Relaxed structures: I41/amd TiO2(101) on Cmcm DyCl3(021)

4 cells of TiO2(101) on 2 of DyCl3(021), with [010] along [100]; the film is strained by +0.7% and −0.2% in the plane and +0.0% along its normal. The learned potential PET-MAD placed the film on the substrate, for up to three pairs of terminations. DFT then relaxed up to 6 Å on each side of the interface, with the rest of the substrate held and the rest of the film rigid, and the same atoms of each slab alone.

The interface (48 Cl, 16 Dy, 96 O and 48 Ti atoms), relaxed in r2SCAN+rVV10:
208
Lattice="3.7769 0 0 0 20.6329 0 0 0 53.76" pbc="T T F"
Cl 3.775 8.03 6.582
Cl 1.887 18.346 6.582
Cl 0 5.16 8.043
Cl 1.889 15.476 8.043
Dy 1.886 7.153 8.312
Dy 3.774 17.47 8.312
Cl 1.889 2.513 9.018
Cl 0.001 12.829 9.018
Cl 0 8.308 9.817
Cl 1.888 18.625 9.817
Dy 0.001 3.561 10.535
Dy 1.889 13.877 10.535
Cl 1.89 5.592 10.714
Cl 0.001 15.908 10.714
Cl 3.776 0.729 11.158
Cl 1.888 11.045 11.158
Cl 1.888 3.036 12.498
Cl 0 13.352 12.498
Cl 1.888 8.5 12.937
Cl 0 18.816 12.937
Dy 1.888 0.193 13.106
Dy 0 10.51 13.106
Cl 0 5.885 13.871
Cl 1.888 16.201 13.871
Cl 0 1.254 14.628
Cl 1.888 11.571 14.628
Dy 1.888 6.946 15.393
Dy 0 17.262 15.393
Cl 0 8.956 15.562
Cl 1.888 19.273 15.562
Cl 1.888 4.104 16.001
Cl 0 14.42 16.001
Cl 0 6.409 17.338
Cl 1.888 16.726 17.338
Cl 1.888 1.557 17.776
Cl 0 11.873 17.776
Dy 0 3.567 17.945
Dy 1.888 13.883 17.945
Cl 1.888 9.258 18.711
Cl 0 19.575 18.711
Cl 1.888 4.628 19.468
Cl 0 14.944 19.468
Dy 1.888 0.003 20.233
Dy 0 10.319 20.233
Cl 0 2.013 20.402
Cl 1.888 12.33 20.402
Cl 3.636 7.494 20.852
Cl 2.031 17.81 20.851
Cl 1.806 9.789 22.201
Cl 0.083 20.106 22.201
Cl 3.376 5.003 22.749
Cl 2.292 15.319 22.747
Dy 1.613 7.008 22.83
Dy 0.277 17.325 22.829
Cl 1.352 2.37 23.559
Cl 0.54 12.686 23.56
Cl 3.506 7.955 24.391
Cl 2.161 18.272 24.391
Dy 3.208 3.232 25.154
Dy 2.461 13.548 25.154
Cl 1.313 5.196 25.569
Cl 0.579 15.512 25.568
Cl 3.068 0.652 25.772
Cl 2.601 10.969 25.772
O 2.933 3.104 27.305
O 2.736 13.421 27.305
O 0.95 8.199 27.368
O 0.943 18.515 27.368
Ti 2.882 1.326 28.125
O 2.905 6.053 28.069
Ti 1.011 6.564 28.14
Ti 2.788 11.642 28.125
O 2.764 16.369 28.069
Ti 0.881 16.881 28.14
O 1.01 0.921 28.206
O 0.883 11.237 28.206
O 1.013 4.589 28.784
Ti 0.905 9.343 28.832
O 2.791 9.755 28.768
O 0.88 14.906 28.784
Ti 0.988 19.659 28.832
O 2.879 20.071 28.768
Ti 2.908 4.241 28.887
Ti 2.757 14.557 28.887
O 2.88 2.366 29.666
O 0.973 7.47 29.701
O 2.789 12.683 29.666
O 0.919 17.786 29.701
O 2.87 4.548 30.819
O 0.922 9.678 30.827
O 2.801 14.864 30.819
O 0.971 19.995 30.827
Ti 2.85 2.723 31.577
Ti 0.949 7.892 31.606
Ti 2.821 13.04 31.577
Ti 0.944 18.209 31.606
O 0.961 2.329 31.715
O 2.84 7.489 31.731
O 0.932 12.645 31.715
O 2.829 17.806 31.731
O 2.846 0.857 32.286
O 0.953 6.007 32.295
O 2.824 11.173 32.286
O 0.94 16.323 32.295
Ti 0.946 0.475 32.427
Ti 2.835 5.633 32.427
Ti 0.946 10.791 32.427
Ti 2.835 15.95 32.427
O 2.834 3.792 33.161
O 0.946 8.95 33.161
O 2.834 14.108 33.161
O 0.946 19.267 33.161
O 0.948 0.801 34.336
O 2.837 5.959 34.336
O 0.948 11.118 34.336
O 2.837 16.276 34.336
Ti 2.836 4.118 35.069
Ti 0.948 9.277 35.069
Ti 2.836 14.435 35.069
Ti 0.948 19.593 35.069
O 0.946 3.732 35.213
O 2.835 8.89 35.213
O 0.946 14.049 35.213
O 2.835 19.207 35.213
O 2.835 2.268 35.801
O 0.947 7.427 35.801
O 2.835 12.585 35.801
O 0.947 17.743 35.801
Ti 0.946 1.884 35.944
Ti 2.835 7.042 35.944
Ti 0.946 12.201 35.944
Ti 2.835 17.359 35.944
O 0.946 0.043 36.679
O 2.834 5.201 36.679
O 0.946 10.359 36.679
O 2.834 15.518 36.679
O 0.948 2.21 37.853
O 2.837 7.369 37.853
O 0.948 12.527 37.853
O 2.837 17.685 37.853
Ti 0.948 0.369 38.586
Ti 2.836 5.528 38.586
Ti 0.948 10.686 38.586
Ti 2.836 15.844 38.586
O 0.946 5.141 38.73
O 2.835 10.3 38.73
O 0.946 15.458 38.73
O 2.835 20.616 38.73
O 2.835 3.678 39.318
O 0.947 8.836 39.318
O 2.835 13.994 39.318
O 0.947 19.152 39.318
Ti 0.946 3.293 39.462
Ti 2.835 8.452 39.462
Ti 0.946 13.61 39.462
Ti 2.835 18.768 39.462
O 0.946 1.452 40.196
O 2.834 6.611 40.196
O 0.946 11.769 40.196
O 2.834 16.927 40.196
O 0.948 3.62 41.37
O 2.837 8.778 41.37
O 0.948 13.936 41.37
O 2.837 19.094 41.37
Ti 0.948 1.779 42.103
Ti 2.836 6.937 42.103
Ti 0.948 12.095 42.103
Ti 2.836 17.253 42.103
O 2.835 1.393 42.247
O 0.946 6.551 42.247
O 2.835 11.709 42.247
O 0.946 16.867 42.247
O 2.835 5.074 42.791
O 0.946 10.232 42.791
O 2.835 15.391 42.791
O 0.946 20.549 42.791
Ti 0.949 4.665 42.92
Ti 2.838 9.823 42.92
Ti 0.949 14.981 42.92
Ti 2.838 20.139 42.92
O 0.945 2.899 43.721
O 2.833 8.058 43.721
O 0.945 13.216 43.721
O 2.833 18.374 43.721
O 0.947 5.144 44.816
O 2.835 10.303 44.816
O 0.947 15.461 44.816
O 2.835 20.619 44.816
O 2.833 2.892 45.78
Ti 0.944 3.284 45.759
O 0.945 8.05 45.78
Ti 2.832 8.442 45.759
O 2.833 13.209 45.78
Ti 0.944 13.6 45.759
O 0.945 18.367 45.78
Ti 2.832 18.758 45.759
Ti 2.835 0.926 46.323
Ti 0.946 6.084 46.323
Ti 2.835 11.242 46.323
Ti 0.946 16.401 46.323
O 0.946 1.439 46.543
O 2.835 6.597 46.543
O 0.946 11.755 46.543
O 2.835 16.913 46.543
O 0.944 4.471 47.175
O 2.833 9.629 47.175
O 0.944 14.788 47.175
O 2.833 19.946 47.175

The strained slab of I41/amd TiO2(101) alone (96 O and 48 Ti atoms), relaxed in r2SCAN+rVV10:
144
Lattice="3.7769 0 0 0 20.6329 0 0 0 33.6" pbc="T T F"
O 2.835 2.94 6.888
O 0.947 8.098 6.888
O 2.835 13.256 6.888
O 0.947 18.415 6.888
O 0.947 0.812 7.531
O 2.835 5.97 7.531
O 0.946 11.128 7.531
O 2.835 16.286 7.531
Ti 2.835 1.335 7.731
Ti 0.947 6.493 7.731
Ti 2.835 11.651 7.731
Ti 0.946 16.809 7.731
Ti 2.836 4.134 8.311
O 0.946 4.518 8.275
Ti 0.946 9.292 8.311
O 2.835 9.677 8.275
Ti 2.835 14.45 8.31
O 0.946 14.835 8.275
Ti 0.947 19.609 8.31
O 2.835 19.993 8.275
O 2.835 2.264 9.247
O 0.946 7.423 9.247
O 2.835 12.581 9.247
O 0.946 17.739 9.247
O 2.836 4.513 10.339
O 0.947 9.671 10.339
O 2.835 14.829 10.339
O 0.947 19.987 10.339
Ti 2.837 2.756 11.141
Ti 0.948 7.915 11.141
Ti 2.836 13.073 11.141
Ti 0.948 18.231 11.141
O 0.947 2.339 11.271
O 2.836 7.497 11.271
O 0.947 12.655 11.271
O 2.836 17.814 11.271
O 2.836 0.851 11.832
O 0.947 6.009 11.832
O 2.836 11.167 11.832
O 0.947 16.325 11.832
Ti 0.947 0.486 11.96
Ti 2.835 5.644 11.96
Ti 0.947 10.802 11.96
Ti 2.835 15.961 11.96
O 2.835 3.803 12.694
O 0.947 8.961 12.694
O 2.835 14.119 12.694
O 0.947 19.278 12.694
O 0.949 0.812 13.869
O 2.837 5.97 13.869
O 0.949 11.129 13.869
O 2.837 16.287 13.869
Ti 2.837 4.129 14.602
Ti 0.949 9.287 14.602
Ti 2.837 14.446 14.602
Ti 0.949 19.604 14.602
O 0.947 3.743 14.746
O 2.835 8.901 14.746
O 0.947 14.06 14.746
O 2.835 19.218 14.746
O 2.836 2.279 15.334
O 0.948 7.438 15.334
O 2.836 12.596 15.334
O 0.948 17.754 15.334
Ti 0.947 1.895 15.477
Ti 2.835 7.053 15.477
Ti 0.947 12.212 15.477
Ti 2.835 17.37 15.477
O 0.947 0.054 16.212
O 2.835 5.212 16.212
O 0.947 10.37 16.212
O 2.835 15.529 16.212
O 0.949 2.221 17.386
O 2.837 7.38 17.386
O 0.949 12.538 17.386
O 2.837 17.696 17.386
Ti 0.949 0.38 18.119
Ti 2.837 5.539 18.119
Ti 0.949 10.697 18.119
Ti 2.837 15.855 18.119
O 0.947 5.152 18.263
O 2.835 10.311 18.263
O 0.947 15.469 18.263
O 2.835 20.627 18.263
O 2.836 3.689 18.851
O 0.948 8.847 18.851
O 2.836 14.005 18.851
O 0.948 19.163 18.851
Ti 0.947 3.304 18.994
Ti 2.835 8.463 18.994
Ti 0.947 13.621 18.994
Ti 2.835 18.779 18.994
O 0.947 1.463 19.729
O 2.835 6.622 19.729
O 0.947 11.78 19.729
O 2.835 16.938 19.729
O 0.949 3.631 20.903
O 2.837 8.789 20.903
O 0.949 13.947 20.903
O 2.837 19.105 20.903
Ti 0.949 1.79 21.636
Ti 2.837 6.948 21.636
Ti 0.949 12.106 21.636
Ti 2.837 17.264 21.636
O 2.835 1.403 21.78
O 0.947 6.562 21.78
O 2.835 11.72 21.78
O 0.947 16.878 21.78
O 2.836 5.085 22.324
O 0.947 10.243 22.324
O 2.836 15.402 22.324
O 0.947 20.56 22.324
Ti 0.95 4.676 22.453
Ti 2.838 9.834 22.453
Ti 0.95 14.992 22.453
Ti 2.838 20.15 22.453
O 0.945 2.91 23.254
O 2.834 8.069 23.254
O 0.945 13.227 23.254
O 2.834 18.385 23.254
O 0.947 5.155 24.349
O 2.836 10.314 24.349
O 0.947 15.472 24.349
O 2.836 20.63 24.349
O 2.834 2.903 25.313
Ti 0.944 3.295 25.292
O 0.946 8.061 25.313
Ti 2.833 8.453 25.292
O 2.834 13.22 25.313
Ti 0.944 13.611 25.292
O 0.946 18.378 25.313
Ti 2.833 18.769 25.292
Ti 2.836 0.937 25.856
Ti 0.947 6.095 25.856
Ti 2.836 11.253 25.856
Ti 0.947 16.412 25.856
O 0.947 1.45 26.076
O 2.835 6.608 26.076
O 0.947 11.766 26.076
O 2.835 16.924 26.076
O 0.945 4.482 26.708
O 2.833 9.64 26.708
O 0.945 14.799 26.708
O 2.833 19.957 26.708

The interface (48 Cl, 16 Dy, 96 O and 48 Ti atoms), relaxed in r2SCAN+rVV10:
208
Lattice="3.7769 0 0 0 20.6329 0 0 0 56" pbc="T T F"
Cl 1.887 9.674 7.339
Cl 3.775 19.99 7.339
Cl 0.001 2.232 8.869
Cl 1.89 12.549 8.869
Dy 1.887 0.299 8.986
Dy 3.776 10.616 8.986
Cl 3.776 7.738 9.495
Cl 1.887 18.054 9.495
Cl 1.888 10.03 10.902
Cl 3.776 20.347 10.902
Cl 0.001 5.176 11.244
Cl 1.889 15.492 11.244
Dy 1.887 7.187 11.46
Dy 3.776 17.503 11.46
Cl 1.888 2.533 12.19
Cl 0 12.85 12.19
Cl 3.776 8.212 13.001
Cl 1.888 18.528 13.001
Dy 0 3.573 13.723
Dy 1.888 13.889 13.723
Cl 1.888 5.583 13.892
Cl 0 15.899 13.892
Cl 0 0.73 14.331
Cl 1.888 11.047 14.331
Cl 1.888 3.036 15.667
Cl 0 13.352 15.667
Cl 1.888 8.5 16.106
Cl 0 18.816 16.106
Dy 1.888 0.193 16.275
Dy 0 10.51 16.275
Cl 0 5.885 17.04
Cl 1.888 16.201 17.04
Cl 0 1.254 17.797
Cl 1.888 11.571 17.797
Dy 1.888 6.946 18.563
Dy 0 17.262 18.563
Cl 0 8.956 18.732
Cl 1.888 19.273 18.732
Cl 1.888 4.104 19.17
Cl 0 14.42 19.17
Cl 0 6.409 20.507
Cl 1.888 16.726 20.507
Cl 1.888 1.557 20.945
Cl 0 11.873 20.945
Dy 0 3.567 21.115
Dy 1.888 13.883 21.115
Cl 1.685 9.156 21.994
Cl 0.202 19.473 21.994
Cl 1.887 4.649 22.621
Cl 0.001 14.966 22.62
Dy 2.114 0.049 23.407
Dy 3.55 10.365 23.406
Cl 1.803 12.408 23.55
Cl 0.084 2.091 23.551
Cl 3.33 7.232 24.419
Cl 2.335 17.551 24.418
Cl 1.521 9.919 25.313
Cl 0.366 20.235 25.314
Dy 1.3 6.701 26.384
Dy 0.588 17.02 26.383
Cl 3.175 4.781 26.5
Cl 2.491 15.1 26.5
Cl 3.149 8.34 27.419
Cl 2.517 18.658 27.418
O 2.802 0.97 28.845
O 1.098 6.155 28.751
O 2.862 11.286 28.845
O 0.79 16.472 28.751
O 2.838 4.011 29.53
O 2.827 14.328 29.529
Ti 0.949 4.518 29.639
Ti 2.919 9.666 29.638
Ti 0.939 14.834 29.639
Ti 2.746 19.983 29.638
O 1.044 9.162 29.662
O 0.844 19.479 29.662
O 0.943 2.565 30.2
O 0.945 12.882 30.2
Ti 2.828 2.153 30.278
Ti 1.096 7.339 30.346
O 2.92 7.658 30.333
Ti 2.837 12.469 30.278
Ti 0.792 17.655 30.346
O 2.745 17.974 30.333
O 2.773 0.296 31.192
O 0.954 5.435 31.159
O 2.892 10.613 31.192
O 0.933 15.752 31.159
O 2.836 2.507 32.3
O 0.995 7.638 32.308
O 2.829 12.824 32.3
O 0.893 17.955 32.308
Ti 2.821 0.714 33.073
Ti 0.949 5.863 33.094
Ti 2.844 11.031 33.073
Ti 0.939 16.18 33.094
O 0.928 0.299 33.221
O 2.839 5.461 33.201
O 0.96 10.615 33.221
O 2.826 15.777 33.201
O 0.948 3.988 33.787
O 2.847 9.13 33.772
O 0.94 14.304 33.786
O 2.818 19.447 33.772
Ti 2.832 3.605 33.912
Ti 0.943 8.763 33.912
Ti 2.832 13.922 33.912
Ti 0.943 19.08 33.912
O 2.831 1.764 34.646
O 0.943 6.922 34.646
O 2.831 12.081 34.646
O 0.943 17.239 34.646
O 2.834 3.932 35.821
O 0.945 9.09 35.821
O 2.834 14.248 35.821
O 0.945 19.406 35.821
Ti 2.833 2.091 36.554
Ti 0.945 7.249 36.554
Ti 2.833 12.407 36.554
Ti 0.945 17.565 36.554
O 0.943 1.704 36.698
O 2.832 6.863 36.698
O 0.943 12.021 36.698
O 2.832 17.179 36.698
O 2.832 0.241 37.286
O 0.944 5.399 37.286
O 2.832 10.557 37.286
O 0.944 15.715 37.286
Ti 2.832 5.014 37.429
Ti 0.943 10.173 37.429
Ti 2.832 15.331 37.429
Ti 0.943 20.489 37.429
O 2.831 3.173 38.163
O 0.943 8.332 38.163
O 2.831 13.49 38.163
O 0.943 18.648 38.163
O 0.945 0.182 39.338
O 2.834 5.341 39.338
O 0.945 10.499 39.338
O 2.834 15.657 39.338
Ti 2.833 3.5 40.071
Ti 0.945 8.658 40.071
Ti 2.833 13.816 40.071
Ti 0.945 18.974 40.071
O 0.943 3.114 40.215
O 2.832 8.272 40.215
O 0.943 13.43 40.215
O 2.832 18.588 40.215
O 2.832 1.65 40.803
O 0.944 6.808 40.803
O 2.832 11.966 40.803
O 0.944 17.125 40.803
Ti 0.943 1.266 40.946
Ti 2.832 6.424 40.946
Ti 0.943 11.582 40.946
Ti 2.832 16.74 40.946
O 2.831 4.583 41.681
O 0.943 9.741 41.681
O 2.831 14.899 41.681
O 0.943 20.057 41.681
O 0.945 1.592 42.855
O 2.834 6.75 42.855
O 0.945 11.908 42.855
O 2.834 17.066 42.855
Ti 2.833 4.909 43.588
Ti 0.945 10.067 43.588
Ti 2.833 15.226 43.588
Ti 0.945 20.384 43.588
O 0.943 4.523 43.732
O 2.832 9.681 43.732
O 0.943 14.839 43.732
O 2.832 19.997 43.732
O 2.832 3.046 44.276
O 0.943 8.205 44.276
O 2.832 13.363 44.276
O 0.943 18.521 44.276
Ti 0.946 2.637 44.405
Ti 2.835 7.795 44.405
Ti 0.946 12.953 44.405
Ti 2.835 18.111 44.405
O 0.942 0.872 45.206
O 2.83 6.03 45.206
O 0.942 11.188 45.206
O 2.83 16.346 45.206
O 0.944 3.117 46.301
O 2.832 8.275 46.301
O 0.944 13.433 46.301
O 2.832 18.591 46.301
Ti 0.941 1.256 47.244
Ti 2.829 6.414 47.244
Ti 0.941 11.572 47.244
Ti 2.829 16.73 47.244
O 2.83 0.864 47.265
O 0.942 6.022 47.265
O 2.83 11.181 47.265
O 0.942 16.339 47.265
Ti 0.943 4.056 47.808
Ti 2.832 9.214 47.808
Ti 0.943 14.373 47.808
Ti 2.832 19.531 47.808
O 2.832 4.569 48.028
O 0.943 9.727 48.028
O 2.832 14.885 48.028
O 0.943 20.044 48.028
O 0.941 2.443 48.66
O 2.83 7.602 48.66
O 0.941 12.76 48.66
O 2.83 17.918 48.66
